Relaxed structures: In0.75Ga0.25As/In0.25Al0.75As0.875P0.125 on InP(110)

Each layer is strained to the substrate's lattice, and an alloy is one quasirandom cell.

Bulk In0.25Al0.75As0.875P0.125, strained in its (110) plane (12 Al, 14 As, 4 In and 2 P atoms), relaxed in r2SCAN+rVV10:
32
Lattice="8.3226 0 0 0 11.77 0 0 0 8.0091" pbc="T T T"
As 2.073 4.263 1.002
In 0.019 5.923 1.047
In 4.14 5.891 1.013
As 2.171 10.189 1.022
As 6.151 10.217 1.014
In 0.008 11.729 1.028
Al 4.151 11.723 1.033
As 6.248 4.351 1.096
As 4.171 1.477 3.028
As 8.311 1.563 3.12
Al 2.094 2.908 3.055
Al 6.229 2.958 3.097
As 4.158 7.449 3.117
P 0.001 7.462 3.105
Al 2.046 8.786 3.057
Al 6.273 8.805 3.051
P 6.242 4.547 4.904
Al 8.29 5.915 4.948
As 2.087 4.469 4.996
Al 4.198 5.864 4.982
As 2.071 10.324 4.982
As 6.25 10.346 4.998
Al 0.014 11.74 4.987
Al 4.147 11.726 4.984
As 0.096 1.47 6.902
In 6.23 2.932 6.918
As 4.169 7.424 6.889
As 8.317 7.448 6.906
As 4.069 1.381 6.997
Al 2.093 2.912 6.952
Al 2.095 8.827 6.955
Al 6.229 8.839 6.966

A superlattice of the two layers (24 Al, 60 As, 8 Ga, 32 In and 4 P atoms), relaxed in r2SCAN:
128
Lattice="8.3226 0 0 0 11.77 0 0 0 33.12" pbc="T T T"
As 2.087 4.302 0.943
In 4.14 5.905 1.044
As 2.082 10.137 1.013
As 6.238 10.18 0.972
In 0.015 11.738 1.042
As 6.232 4.374 1.087
In 0.018 5.899 1.063
In 4.143 11.75 1.065
As 0.003 1.433 3.208
In 2.1 2.966 3.201
In 6.219 8.793 3.205
As 4.144 1.342 3.335
In 6.213 2.955 3.287
As 4.152 7.221 3.304
As 0.004 7.262 3.318
In 2.099 8.8 3.28
As 2.078 4.538 5.311
As 6.145 10.338 5.311
As 6.24 4.576 5.372
Ga 0.018 5.912 5.362
Ga 4.141 5.902 5.359
In 0.018 11.736 5.354
Ga 4.142 11.729 5.378
As 2.174 10.263 5.458
As 4.163 1.364 7.39
In 2.103 2.956 7.405
In 6.217 2.965 7.437
As 0.094 7.343 7.375
As 4.069 7.315 7.377
Ga 2.1 8.776 7.428
In 6.227 8.792 7.411
As 8.319 1.456 7.469
As 2.085 10.108 9.52
As 2.094 4.337 9.613
As 6.232 4.372 9.625
In 0.02 5.897 9.602
In 4.145 5.899 9.59
As 6.242 10.194 9.618
In 0.025 11.717 9.593
In 4.14 11.725 9.627
As 0.008 1.432 11.749
In 2.101 2.958 11.826
In 6.219 2.96 11.834
As 4.159 7.223 11.844
In 2.098 8.79 11.808
In 6.227 8.782 11.817
As 4.148 1.345 11.898
As 0.004 7.246 11.872
As 2.089 4.531 13.928
As 6.237 4.564 13.937
Ga 0.022 5.91 13.931
Ga 4.144 5.903 13.9
As 6.148 10.348 13.898
In 0.024 11.736 13.892
Ga 4.146 11.735 13.949
As 2.181 10.266 13.982
As 4.073 7.323 15.904
As 0.103 7.393 15.916
As 4.162 1.282 16.032
As 0.001 1.462 15.999
In 2.126 2.94 16.02
In 6.198 2.94 16.004
Ga 2.126 8.824 15.983
In 6.216 8.827 16.011
In 4.146 5.914 18.116
In 0.02 5.953 18.129
As 2.173 10.191 18.082
In 0.019 11.741 18.134
Al 4.152 11.72 18.129
As 2.077 4.341 18.226
As 6.249 4.377 18.179
As 6.156 10.273 18.212
As 4.166 1.504 20.109
Al 2.046 8.807 20.136
As 8.314 1.588 20.224
Al 2.093 2.927 20.208
Al 6.23 2.986 20.185
As 4.165 7.484 20.212
P 8.319 7.489 20.196
Al 6.278 8.83 20.195
P 6.241 4.571 21.996
Al 8.289 5.94 22.042
As 2.087 4.501 22.127
Al 4.199 5.891 22.078
As 2.072 10.349 22.065
As 6.251 10.379 22.126
Al 0.015 11.768 22.092
Al 4.147 11.754 22.071
As 0.098 1.497 24.008
In 6.23 2.958 24.012
As 4.169 7.45 23.99
As 8.315 7.476 24
Al 2.095 8.853 24.044
As 4.066 1.408 24.085
Al 2.093 2.941 24.068
Al 6.228 8.866 24.079
As 2.072 4.292 26.12
In 4.139 5.922 26.132
As 2.17 10.214 26.125
As 6.148 10.245 26.129
Al 4.149 11.748 26.127
In 0.007 11.754 26.143
As 6.247 4.378 26.201
In 0.018 5.952 26.153
As 4.169 1.496 28.119
As 8.31 1.585 28.242
Al 2.093 2.929 28.162
Al 6.226 2.981 28.199
As 4.156 7.481 28.241
P 8.321 7.499 28.21
Al 2.045 8.819 28.167
Al 6.271 8.837 28.164
P 6.244 4.582 29.994
Al 8.285 5.94 30.039
As 2.078 4.509 30.08
Al 4.196 5.891 30.106
As 2.069 10.344 30.107
As 6.25 10.371 30.113
Al 4.145 11.749 30.078
Al 0.013 11.765 30.115
As 0.097 1.497 32.033
As 4.068 1.493 32.013
Al 2.079 2.957 32.022
In 6.247 2.98 32.009
As 4.169 7.444 32.03
As 8.312 7.43 32.021
Al 2.076 8.81 32.059
Al 6.243 8.83 32.053
